Relaxed structures: amorphous SiO2/HfO2 with an oxide layer of 75% Nd and 25% Ge

Each slab has the added oxide between SiO2 below and HfO2 above. Learned potentials melted, quenched and relaxed it. DFT then relaxed only its middle, for up to 12 steps.

A slab (Ge2Hf24Nd6O109Si24), relaxed in r2SCAN:
165
Lattice="10.5 0 0 0 10.5 0 0 0 29" pbc="T T F"
O 7.074 5.351 5.215
O 8.519 3.264 5.286
O 4.987 6.878 5.375
O 9.658 9.838 5.407
O 0.181 1.954 5.555
O 0.359 4.674 5.567
O 2.232 6.563 5.645
O 10.15 7.222 5.578
O 5.812 2.971 5.653
O 3.707 4.437 5.69
O 7.643 7.976 5.656
Si 7.146 3.866 5.884
Si 6.57 6.749 5.866
Si 9.993 3.36 5.978
Si 3.713 6.039 6.038
Si 0.732 6.16 6.147
Si 9.18 8.419 6.082
Si 0.029 0.477 6.206
O 3.584 1.677 6.298
Si 4.358 3.107 6.387
O 1.559 10.446 6.415
Si 2.772 0.63 7.257
O 7.267 3.893 7.508
O 6.54 6.491 7.454
O 9.819 3.483 7.589
O 3.912 6.239 7.642
O 9.779 0.637 7.651
O 9.44 8.628 7.702
O 0.684 6.24 7.777
O 3.672 9.899 7.858
O 4.418 3.445 7.957
O 2.139 1.494 8.485
Si 8.556 4.02 8.463
Si 5.299 6.483 8.466
Si 9.726 9.904 8.727
O 8.817 5.601 8.786
Si 10.278 6.21 9.151
O 5.066 7.903 9.232
Si 4.489 9.478 9.187
O 0.787 9.813 9.209
Si 4.436 4.003 9.453
O 5.491 5.286 9.543
O 3.005 4.69 9.619
O 5.796 10.229 9.593
Si 1.711 0.508 9.785
O 8.277 3.248 9.834
O 8.752 10.245 9.902
O 9.91 7.525 10.121
O 0.629 5.327 10.184
O 3.106 9.619 10.222
O 4.715 2.841 10.525
Nd 7.302 8.701 10.496
Si 2.137 5.418 10.742
O 2.655 7.002 10.928
O 1.352 1.133 11.156
Si 8.079 3.37 11.485
Si 2.611 8.533 11.462
Si 10.236 7.949 11.711
O 7.575 4.858 11.84
O 1.076 8.906 11.792
Si 5.25 2.145 11.904
O 6.865 2.288 11.947
O 4.919 0.548 12.012
O 2.364 4.564 12.048
O 9.375 2.721 12.169
O 9.037 8.874 12.202
O 6.007 8.516 12.308
O 0.119 6.639 12.568
Nd 10.072 0.724 12.722
O 3.522 8.923 12.714
Si 4.999 9.662 12.881
O 4.625 2.868 13.215
Nd 6.267 5.863 13.423
Hf 2.802 3.998 13.83
Si 0.19 6.325 14.177
O 4.168 5.279 14.402
O 5.405 10.088 14.372
O 1.233 5.16 14.491
O 2.088 2.284 14.608
O 8.474 1.286 14.718
O 7.144 4.293 14.713
O 9.123 6.329 14.709
O 0.584 7.701 15.03
O 0.324 10.46 14.977
Nd 6.315 2.062 15.06
O 6.167 6.944 15.524
O 8.086 8.961 15.532
O 3.382 8.412 15.776
Ge 9.323 7.773 15.914
Ge 9.611 0.843 15.958
Hf 6.158 9.019 16.013
Si 1.709 2.235 16.184
Hf 1.671 9.273 16.209
O 0.084 2.302 16.413
Nd 3.909 6.326 16.4
Hf 7.354 5.11 16.493
O 6.101 0.457 16.797
O 2.203 0.778 16.841
O 2.453 3.54 16.848
O 6.111 3.466 16.879
O 10.281 8.757 17.086
O 8.642 6.708 17.172
O 9.085 0.468 17.59
O 8.767 4.267 17.699
O 5.747 5.721 17.841
O 2.187 6.026 18.029
O 5.867 8.665 17.951
O 2.177 9.093 18.154
O 4.367 1.99 18.681
Hf 5.851 0.416 18.831
Hf 5.669 3.557 18.832
Hf 2.157 4.08 18.801
Hf 9.323 9.166 18.948
Hf 2.363 0.547 19.008
O 1.317 2.274 18.987
Nd 9.35 2.364 19.01
O 7.004 2.14 19.144
Hf 9.165 5.923 19.064
Hf 5.99 7.083 19.299
O 0.051 7.485 19.346
Hf 2.14 7.469 19.384
O 7.958 7.608 19.43
O 3.94 4.495 19.621
O 0.333 4.685 19.597
O 4.071 7.449 19.57
O 7.59 10.116 19.632
O 7.348 4.98 19.688
O 0.438 10.23 19.651
O 4.057 10.189 19.668
O 2.227 0.926 21.254
O 5.732 0.923 21.254
O 9.23 0.926 21.257
O 2.226 6.177 21.256
O 5.731 6.173 21.251
O 9.232 6.174 21.251
O 5.73 3.646 21.444
O 5.731 8.895 21.447
O 9.229 8.897 21.448
O 2.23 3.647 21.451
O 9.231 3.646 21.453
O 2.229 8.898 21.453
Hf 0.481 4.762 21.739
Hf 3.98 4.761 21.735
Hf 7.481 4.76 21.734
Hf 0.478 10.012 21.74
Hf 3.981 10.01 21.736
Hf 7.48 10.012 21.738
Hf 2.23 2.174 22.84
Hf 5.73 2.175 22.837
Hf 9.229 2.174 22.843
Hf 2.229 7.425 22.841
Hf 5.731 7.423 22.837
Hf 9.229 7.424 22.837
O 0.48 0.88 23.215
O 3.979 0.878 23.209
O 7.48 0.88 23.213
O 0.478 6.129 23.214
O 3.982 6.127 23.21
O 7.481 6.129 23.207
O 0.48 3.323 23.267
O 3.981 3.32 23.262
O 7.476 3.322 23.264
O 0.477 8.572 23.265
O 3.981 8.569 23.264
O 7.479 8.571 23.264

A slab (Ge2Hf24Nd6O109Si24), relaxed in r2SCAN:
165
Lattice="10.5 0 0 0 10.5 0 0 0 29" pbc="T T F"
O 1.726 0.815 5.184
O 8.563 4.352 5.237
O 8.873 7.211 5.317
O 9.904 9.843 5.305
O 4.494 1.259 5.383
O 7.326 1.817 5.508
O 9.898 2.016 5.542
O 2.766 3.223 5.565
Si 0.227 0.651 5.846
O 5.592 3.574 5.789
O 6.58 5.995 5.846
Si 2.967 1.622 5.876
Si 8.563 2.838 5.923
Si 8.208 5.837 5.893
Si 5.797 2.002 6.05
O 1.761 5.754 6.069
Si 9.53 8.482 6.132
Si 2.728 4.519 6.519
Si 5.654 4.928 6.654
O 0.451 7.987 6.686
O 4.114 5.325 6.78
Si 1.43 6.865 7.221
O 8.553 8.902 7.346
O 0.432 0.506 7.462
O 2.876 1.287 7.47
O 8.455 3.114 7.537
O 8.64 5.703 7.464
O 5.712 1.647 7.621
O 2.188 3.916 7.934
O 2.737 7.598 7.851
O 6.353 4.644 8.101
Si 7.969 4.474 8.311
Si 1.719 0.686 8.445
O 0.811 6.047 8.473
Si 8.082 9.222 8.843
O 6.681 10.021 8.764
Si 6.007 0.965 9.062
Si 1.455 4.736 9.142
O 2.196 9.77 9.085
Si 2.808 8.303 9.298
O 7.916 7.745 9.513
O 4.378 8.047 9.736
O 1.686 1.699 9.757
O 9.133 10.028 9.815
O 4.698 0.396 9.913
O 8.12 4.492 9.88
O 6.799 1.961 10.001
O 0.199 4.266 10.07
O 2.662 5.128 10.147
O 1.972 7.602 10.541
Si 9.362 4.675 10.9
O 3.992 2.758 11.006
Si 2.572 2.034 11.115
Si 7.957 7.42 11.087
Si 4.922 7.682 11.216
Si 2.481 6.25 11.3
O 6.394 7.04 11.444
Si 4.487 0.204 11.493
O 9.022 6.23 11.453
Si 9.338 9.983 11.453
O 2.92 0.547 11.847
Nd 6.132 2.971 11.844
O 3.933 6.619 11.938
O 8.329 8.743 11.92
O 4.793 9.123 11.994
O 0.304 9.8 11.993
O 8.713 0.826 12.179
O 1.656 2.858 12.2
O 9.065 3.773 12.154
O 1.534 5.579 12.438
O 5.46 0.929 12.555
Si 1.885 4.139 13.181
O 3.447 4.261 13.597
Si 8.573 1.152 13.754
O 6.063 4.41 14.002
Nd 8.404 4.819 14.037
Nd 1.338 10.111 13.983
O 7.723 2.482 14.091
Nd 5.538 9.742 14.29
O 0.961 3.987 14.476
O 7.748 10.48 14.528
O 9.982 1.329 14.652
O 7.587 6.863 14.811
O 3.323 9.285 14.837
Ge 4.596 4.513 14.883
O 0.161 8.446 14.986
O 1.99 1.348 15.667
O 5.224 1.013 15.816
O 4.736 6.067 15.786
Hf 0.442 2.686 15.898
O 9.394 4.313 15.95
Ge 6.369 6.88 15.993
O 3.943 3.585 16.237
O 5.679 8.44 16.225
Nd 7.486 1.287 16.459
Hf 3.643 1.432 16.842
Nd 3.323 8.124 16.772
Hf 10.004 8.37 16.751
O 8.828 9.933 17.181
O 1.218 9.178 17.361
O 7.112 6.194 17.488
O 9.703 2.55 17.596
O 7.111 3.325 17.582
O 1.749 2.988 17.653
O 2.264 6.112 17.687
O 9.947 6.497 17.661
Hf 8.761 4.623 17.785
Hf 3.233 4.398 18.109
O 3.682 10.215 18.075
O 6.512 10.287 18.144
O 4.399 2.415 18.522
O 4.752 7.782 18.815
O 4.916 4.899 19.076
Hf 8.405 10.004 19.148
Hf 0.843 6.333 19.183
O 9.917 8.624 19.232
Hf 0.481 2.605 19.264
Hf 6.133 3.06 19.275
O 10.134 4.539 19.274
Hf 6.187 6.465 19.31
Hf 5.185 9.638 19.308
Hf 1.097 9.852 19.277
O 10.01 0.762 19.401
O 1.962 1.193 19.785
O 7.3 1.353 19.831
O 2.087 4.655 19.785
O 7.386 4.753 19.769
O 1.984 8.081 19.806
O 7.163 8.312 19.804
O 0.776 2.94 21.414
O 6.026 2.94 21.42
O 0.774 6.442 21.415
O 6.024 6.443 21.42
O 0.774 9.94 21.415
O 6.023 9.941 21.421
O 3.305 2.941 21.613
O 8.553 2.942 21.617
O 3.303 6.441 21.614
O 8.552 6.444 21.618
O 3.302 9.941 21.614
O 8.551 9.942 21.618
Hf 2.191 1.192 21.898
Hf 7.44 1.192 21.906
Hf 2.192 4.689 21.899
Hf 7.442 4.692 21.904
Hf 2.19 8.191 21.899
Hf 7.438 8.193 21.907
Hf 4.777 2.94 23.004
Hf 10.029 2.941 23.002
Hf 4.775 6.44 23.004
Hf 10.027 6.442 23.002
Hf 4.774 9.941 23.005
Hf 10.027 9.941 23.002
O 0.822 1.192 23.369
O 3.63 1.192 23.427
O 6.071 1.191 23.377
O 8.882 1.192 23.43
O 0.823 4.689 23.369
O 3.631 4.691 23.428
O 6.072 4.69 23.374
O 8.883 4.694 23.429
O 0.822 8.192 23.372
O 3.63 8.191 23.426
O 6.07 8.191 23.379
O 8.883 8.193 23.431

A slab (Ge2Hf24Nd6O109Si24), relaxed in r2SCAN:
165
Lattice="10.5 0 0 0 10.5 0 0 0 29" pbc="T T F"
O 9.453 1.031 5.084
O 2.692 1.472 5.096
O 0.976 9.902 5.076
O 3.265 4.152 5.319
O 4.354 6.725 5.342
O 9.105 8.671 5.283
O 3.424 9.337 5.269
O 8.498 3.562 5.466
Si 9.963 10.041 5.596
O 0.69 3.065 5.714
Si 2.359 10.477 5.691
Si 2.338 2.895 5.847
O 5.934 4.643 5.754
O 8.193 6.123 5.809
Si 9.647 2.476 5.879
Si 4.397 5.188 5.957
Si 4.208 8.184 6.089
Si 7.524 4.675 6.194
Si 8.807 7.499 6.416
O 5.645 8.907 6.368
O 9.979 10.101 7.218
O 2.252 0.192 7.323
O 10.143 7.243 7.279
O 9.347 2.107 7.442
O 2.799 2.696 7.403
O 3.351 7.867 7.442
O 3.961 5.355 7.525
O 7.769 8.031 7.523
O 7.481 0.161 7.569
Si 6.704 9.219 7.553
O 7.533 4.379 7.78
Si 9.003 0.622 7.999
Si 2.952 1.328 8.268
Si 3.072 6.487 8.278
O 1.5 6.109 8.411
O 4.458 0.77 8.531
Si 0.013 6.647 8.751
O 5.997 9.162 8.986
O 9.472 5.454 9.209
Si 8.023 4.673 9.278
O 8.969 0.766 9.612
O 2.182 1.45 9.672
O 3.761 6.847 9.69
Si 5.267 10.43 9.678
O 0.166 7.758 9.944
O 7.979 3.225 10.022
O 6.957 5.686 9.999
O 6.366 0.958 10.333
Si 7.863 1.641 10.484
O 4.301 9.549 10.683
Si 3.895 7.958 10.877
O 5.03 4.082 11.326
Ge 5.885 5.637 11.36
Si 0.78 7.863 11.473
O 2.402 8.064 11.475
Nd 1.434 1.654 11.695
O 5.07 7.157 11.735
O 1.257 3.825 11.873
O 8.349 1.624 11.998
O 0.474 6.398 12.108
O 0.184 9.048 12.388
O 3.533 2.092 12.627
Si 4.577 3.34 12.713
Si 0.618 4.949 12.777
O 6.921 5.374 12.764
O 9.742 4.477 13.471
O 5.783 2.66 13.61
O 3.95 4.585 13.571
Nd 8.184 2.874 13.781
O 10.391 1.604 14.011
O 4.582 9.498 13.951
O 3.367 7.162 14.107
O 1.497 5.286 14.216
Ge 7.22 6.221 14.271
O 8.733 7.08 14.256
Si 3.099 5.622 14.442
Nd 9.775 9.138 14.502
Nd 4.452 1.066 14.713
Si 4.505 8.144 14.779
O 7.586 9.503 14.836
O 5.853 7.112 14.974
O 2.248 2.379 15.264
O 7.651 4.846 15.291
Si 0.685 1.834 15.39
Nd 9.861 5.498 15.649
O 0.823 0.329 16.047
O 3.445 5.345 16.008
O 10.407 3.004 16.331
O 4.165 8.42 16.332
Si 7.393 9.841 16.374
O 5.995 0.216 16.475
O 10.176 7.611 16.542
O 4.62 2.653 16.688
Hf 2.883 3.591 16.807
O 8.852 10.448 16.792
Nd 5.269 6.996 17.623
O 7.056 8.746 17.642
O 1.476 4.963 17.939
Hf 0.087 10.359 17.873
O 1.794 2.239 17.985
O 6.638 5.042 18.072
O 9.486 5.256 18.069
O 6.99 1.816 18.165
O 1.398 8.724 18.185
Hf 5.659 3.327 18.335
O 3.332 0.037 18.441
Hf 5.37 0.154 18.436
Hf 0.08 3.454 18.45
Hf 10.442 7.263 18.491
O 3.85 4.175 18.693
O 9.882 1.461 18.871
O 9.472 9.084 18.977
O 3.532 6.888 19.087
O 4.977 8.904 19.269
O 4.674 1.797 19.472
Hf 2.873 8.801 19.524
Hf 7.952 5.233 19.618
Hf 2.682 1.614 19.664
Hf 2.511 5.319 19.675
Hf 7.639 8.539 19.684
Hf 8.101 1.825 19.775
O 9.164 3.578 19.912
O 8.972 6.948 19.868
O 6.939 0.001 20.082
O 1.247 6.901 20.147
O 6.551 6.864 20.119
O 1.458 3.444 20.167
O 6.685 3.463 20.194
O 1.551 10.492 20.186
O 2.615 1.705 21.819
O 7.866 1.704 21.821
O 2.615 5.199 21.817
O 7.864 5.201 21.822
O 2.613 8.704 21.814
O 7.862 8.702 21.82
O 0.087 1.707 22.015
O 5.337 1.7 22.009
O 0.085 5.203 22.013
O 5.336 5.197 22.014
O 0.085 8.704 22.015
O 5.335 8.698 22.011
Hf 6.454 3.449 22.302
Hf 1.204 3.455 22.303
Hf 6.45 6.949 22.302
Hf 1.199 6.953 22.299
Hf 1.201 10.455 22.301
Hf 6.452 10.45 22.302
Hf 3.869 1.698 23.402
Hf 9.117 1.704 23.406
Hf 3.866 5.196 23.403
Hf 9.117 5.201 23.406
Hf 3.863 8.698 23.4
Hf 9.114 8.702 23.405
O 5.016 3.445 23.828
O 2.574 3.453 23.778
O 7.823 3.452 23.779
O 10.266 3.455 23.831
O 5.011 6.947 23.826
O 2.57 6.954 23.77
O 7.819 6.955 23.777
O 10.262 6.951 23.828
O 2.571 10.45 23.774
O 5.013 10.449 23.824
O 7.82 10.453 23.777
O 10.262 10.454 23.826

A slab (Ge2Hf24Nd6O109Si24), relaxed in r2SCAN:
165
Lattice="10.5 0 0 0 10.5 0 0 0 29" pbc="T T F"
O 9.097 1.572 5.008
O 8.231 4.339 5.097
O 7.171 6.848 5.099
O 8.261 9.441 5.154
O 0.413 10.182 5.398
Si 9.341 0.075 5.66
O 3.192 10.084 5.75
Si 8.939 3.014 5.8
O 5.529 4.785 5.769
Si 7.1 5.345 5.779
Si 7.196 8.347 5.786
O 5.653 8.899 5.804
O 5.599 0.946 5.983
O 2.897 3.779 6.222
O 10.487 3.394 6.311
Si 4.717 10.113 6.369
Si 1.708 10.411 6.381
O 1.726 1.472 6.82
O 7.702 2.66 6.824
Si 4.393 4.19 6.827
Si 1.526 3.075 6.885
Si 6.295 1.896 7.121
O 9.164 0.213 7.277
O 7.541 5.536 7.338
O 7.702 8.119 7.316
O 5.116 2.912 7.523
O 1.435 9.415 7.638
O 4.487 10.1 7.979
O 4.138 5.215 8.06
O 6.744 0.899 8.312
Si 7.386 6.855 8.282
O 1.603 3.578 8.418
O 3.232 7.581 8.372
Si 8.28 0.438 8.598
O 5.848 6.997 8.781
Si 2.138 8.666 8.882
Si 4.314 6.531 8.985
O 9.213 1.543 9.283
O 8.353 6.658 9.533
O 0.903 7.934 9.625
Si 4.369 10.333 9.571
O 8.117 9.752 9.694
Si 0.848 4.009 9.774
O 9.685 3.994 9.771
O 2.917 9.675 9.907
O 4.367 1.418 9.954
O 1.339 5.418 10.329
Si 9.727 2.488 10.432
O 5.562 9.585 10.38
O 4.03 6.418 10.581
O 0.852 2.643 10.746
Si 0.845 6.896 10.852
Si 7.087 9.403 10.903
Si 8.309 6.635 11.173
Si 4.932 2.095 11.309
O 6.557 2.204 11.268
O 7.424 7.973 11.522
O 9.906 6.835 11.559
O 4.378 3.554 11.702
O 9.074 1.901 11.788
O 7.71 5.4 11.945
O 1.926 7.351 11.962
Si 3.502 6.873 12.073
O 7.296 10.395 12.203
Si 7.555 1.497 12.336
O 4.562 1.044 12.508
O 4.416 7.901 12.835
O 3.205 5.514 12.978
Si 3.989 4.114 13.215
O 1.85 0.438 13.591
Ge 3.307 1.33 13.73
O 2.844 3.036 13.723
O 7.616 2.026 13.822
Nd 10.408 1.696 13.937
O 9.966 3.961 13.944
Nd 7.662 4.411 13.968
O 5.177 4.231 14.262
Nd 5.436 9.296 14.3
Nd 0.733 5.795 14.473
O 9.218 7.242 14.496
O 9.807 10.092 14.611
O 1.084 8.151 15.048
O 4.098 0.698 15.129
Si 10.002 8.572 15.062
O 6.966 8.326 15.418
O 1.19 1.869 15.928
O 2.351 4.792 15.932
O 6.997 5.354 15.961
Nd 2.181 10.003 15.983
O 4.149 8.701 16.136
O 9.927 5.496 16.361
Hf 7.979 7.012 16.381
Ge 2.05 3.219 16.572
O 9.564 8.455 16.675
Nd 4.882 5.017 16.878
O 3.587 2.923 17.377
O 6.427 7.375 17.878
Hf 4.726 8.647 18.03
O 3.508 10.496 17.997
O 6.046 3.219 18.078
O 1.034 3.42 18.083
O 3.829 6.797 18.064
O 0.903 10.363 18.135
Hf 10.283 5.284 18.223
O 6.066 10.454 18.159
O 8.925 0.07 18.279
O 0.957 7.029 18.328
Hf 4.822 1.565 18.43
O 8.804 6.592 18.548
O 8.992 3.635 18.599
Hf 10.096 8.741 18.612
Hf 9.962 1.731 18.708
Hf 2.489 6.794 19.617
Hf 7.264 3.362 19.667
O 3.461 4.965 19.747
Hf 7.231 7.104 19.728
O 3.366 8.656 19.7
Hf 2.253 10.374 19.688
Hf 7.416 10.424 19.692
Hf 2.284 3.469 19.822
O 3.371 1.725 19.864
O 8.564 8.707 19.93
O 8.527 1.691 20.074
O 0.866 5.097 20.148
O 6.533 5.208 20.126
O 0.806 1.667 20.164
O 6.032 1.669 20.158
O 6.036 8.712 20.17
O 0.848 8.833 20.233
O 2.026 3.441 21.84
O 7.276 3.435 21.845
O 2.026 6.939 21.843
O 7.275 6.94 21.844
O 2.024 10.438 21.838
O 7.276 10.445 21.845
O 4.748 3.439 22.038
O 9.998 3.441 22.036
O 4.749 6.939 22.039
O 9.997 6.94 22.038
O 4.748 10.441 22.034
O 9.997 10.439 22.034
Hf 0.613 1.69 22.32
Hf 5.866 1.69 22.33
Hf 0.614 5.191 22.326
Hf 5.863 5.189 22.328
Hf 0.613 8.69 22.324
Hf 5.863 8.691 22.326
Hf 3.276 3.438 23.426
Hf 8.529 3.438 23.429
Hf 3.277 6.938 23.427
Hf 8.528 6.939 23.428
Hf 3.276 10.438 23.424
Hf 8.529 10.439 23.428
O 1.982 1.69 23.794
O 7.233 1.693 23.808
O 9.677 1.688 23.849
O 1.982 5.19 23.801
O 7.233 5.191 23.801
O 1.982 8.694 23.799
O 4.423 8.689 23.849
O 7.233 8.693 23.799
O 4.424 1.687 23.852
O 4.424 5.188 23.852
O 9.675 5.189 23.852
O 9.675 8.69 23.852

A slab (Ge2Hf24Nd6O109Si24), relaxed in r2SCAN:
165
Lattice="10.5 0 0 0 10.5 0 0 0 30" pbc="T T F"
O 8.393 4.509 5.443
O 8.244 7.063 5.433
O 7.973 9.884 5.518
O 0.347 5.81 5.655
O 7.394 2.097 5.786
O 5.726 4.216 5.918
O 3.001 4.612 5.947
Si 9.213 5.822 5.97
O 9.852 1.128 6.122
Si 7.237 3.66 6.222
Si 8.248 0.815 6.294
Si 8.273 8.459 6.275
O 0.649 3.451 6.365
Si 1.443 4.853 6.458
O 4.195 2.248 6.555
Si 4.308 3.884 6.642
O 9.821 8.393 6.712
Si 0.405 1.994 7.002
O 1.873 1.411 7.252
O 1.326 9.439 7.522
Si 3.43 1.327 7.642
O 9.158 5.789 7.597
O 7.431 8.527 7.69
O 3.8 10.243 7.747
O 7.784 0.582 7.848
O 7.485 3.846 7.835
O 1.698 5.361 7.988
Si 0.031 8.687 8.114
O 4.382 4.26 8.246
O 3.086 7.684 8.309
O 10.147 2.132 8.397
Si 2.68 9.255 8.369
Si 8.338 4.94 8.693
Si 7.905 9.722 8.729
Si 1.965 6.646 8.928
O 0.535 7.417 8.985
O 3.798 1.893 9.114
O 9.495 9.501 9.058
Si 4.529 3.285 9.556
O 7.387 5.825 9.623
O 9.416 4.261 9.696
Si 9.812 2.69 9.853
O 6.067 2.938 9.939
O 2.536 9.614 9.967
O 7.136 9.672 10.111
O 2.103 6.11 10.422
O 8.508 1.971 10.54
O 0.644 2.624 10.743
O 3.893 3.971 10.894
Si 7.091 2.54 11.142
Si 7.165 5.588 11.209
O 5.605 5.802 11.411
Si 2.215 9.65 11.559
O 1.075 0.257 11.804
O 7.552 4.059 11.756
Si 1.887 6.596 11.95
Si 4.347 5.045 12.043
O 1.647 8.2 12.018
Si 1.068 1.877 12.142
O 8.13 6.535 12.066
Nd 7.589 8.842 12.086
O 6.393 1.682 12.273
O 3.33 6.184 12.545
O 3.557 9.898 12.508
O 2.501 2.299 12.671
O 5.596 8.163 12.671
O 0.771 5.952 12.897
O 10.345 2.282 13.13
Nd 9.412 4.711 13.279
O 4.737 4.266 13.422
Nd 4.439 1.754 13.535
Si 4.477 8.907 13.51
O 8.117 10.177 14.067
O 5.426 10.092 14.285
O 1.342 0.012 14.656
O 3.648 8.201 14.688
O 9.256 6.378 14.873
Nd 9.864 1.044 14.976
Si 6.875 10.089 15.093
O 9.158 3.283 15.198
Ge 4.209 4.615 15.162
O 2.565 5.048 15.258
Nd 1.133 6.836 15.348
O 4.834 2.985 15.538
O 3.646 0.795 15.929
O 6.951 8.656 15.876
Si 2.09 0.289 16.049
O 6.726 0.844 16.111
O 5.126 5.71 16.154
Hf 8.354 7.208 16.533
O 10.038 8.355 16.46
Ge 9.189 4.277 16.59
O 1.16 1.516 16.692
O 0.145 5.24 16.812
O 7.78 5.235 16.774
Nd 4.648 8.495 16.815
O 2.049 9.458 16.995
Hf 5.131 1.67 17.124
O 9.76 0.23 18.042
O 6.594 7.143 18.041
O 4.577 3.386 18.146
O 9.43 3.366 18.131
Hf 5.323 5.441 18.178
O 4.695 10.485 18.174
O 1.435 7.01 18.253
O 4 6.987 18.28
Hf 0.444 8.795 18.279
O 9.298 7.051 18.515
Hf 0.528 1.935 18.586
Hf 0.307 5.456 18.927
O 1.497 3.775 18.967
O 7.243 1.696 19.057
O 6.901 4.828 19.286
O 2.202 1.385 19.437
Hf 8.435 0.17 19.608
O 2.124 9.076 19.594
Hf 3.318 3.337 19.837
Hf 8.107 3.375 19.815
Hf 7.678 6.939 19.808
O 7.511 8.948 19.937
Hf 3.644 10.417 19.916
Hf 2.922 7.227 19.973
O 4.128 5.236 20.059
O 10.075 9.3 20.101
O 9.803 1.738 20.258
O 9.37 4.998 20.323
O 4.504 1.776 20.353
O 1.252 6.062 20.631
O 4.423 8.69 20.61
O 6.534 6.266 21.384
O 8.886 7.157 21.595
O 8.277 3.012 21.784
O 3.218 3.521 21.917
O 5.849 0.14 22.026
O 5.746 3.587 22.035
O 3.285 6.991 22.041
Hf 9.643 9.051 21.991
O 3.235 0.142 22.076
O 8.556 0.244 22.054
Hf 10.294 5.61 22.242
O 0.464 3.614 22.259
Hf 4.726 1.868 22.412
Hf 4.832 5.401 22.442
Hf 9.893 1.812 22.519
O 0.536 10.455 22.584
O 0.557 7.559 22.789
Hf 4.632 9.081 22.755
Hf 7.407 6.823 23.114
O 5.431 7.349 23.244
Hf 7.318 3.515 23.438
O 8.71 5.247 23.45
Hf 7.186 0.201 23.59
Hf 2.012 3.617 23.562
O 8.146 8.722 23.553
Hf 2.111 0.337 23.723
Hf 2.252 6.964 23.699
O 6.079 1.954 23.92
O 6.28 5.189 23.94
O 3.358 1.938 23.953
O 3.437 5.229 23.961
O 0.982 5.372 24.003
O 0.881 1.947 24.124
O 8.555 1.871 24.072
O 2.813 8.918 24.147
O 5.569 9.758 24.33
